Relaxed structures: PtGa with Al on 1 of 12 Ga sites

The cell and atoms relaxed within their starting symmetry. The learned potential PET-MAD chose the sites of any additives.

The crystal (AlGa11Pt12), relaxed in r2SCAN:
24
Lattice="6.9524 -0.0005 0.0002 -3.4766 6.0214 0.0002 0.0003 0.0004 8.5124" pbc="T T T"
Pt 3.479 4.026 0.552
Ga 3.472 0.002 0.791
Pt 5.925 0.593 1.69
Pt 1.727 1.8 1.689
Pt -0.703 3.608 1.713
Ga 4.117 2.379 2.571
Ga 1.735 4.268 2.57
Ga -2.385 5.389 2.567
Pt 3.473 0.001 3.398
Ga -0.001 2.004 3.632
Pt 2.437 2.603 4.542
Pt -1.738 3.82 4.546
Pt 2.768 5.613 4.535
Ga 1.735 0.256 5.419
Ga 4.571 1.376 5.409
Ga 0.643 4.384 5.416
Pt 0.003 1.996 6.256
Ga 3.476 4.026 6.465
Pt 2.782 1.607 7.381
Pt -1.052 4.629 7.389
Pt 1.753 5.83 7.387
Al 0.658 0.379 8.246
Ga 1.089 3.381 8.247
Ga 5.227 2.263 8.255
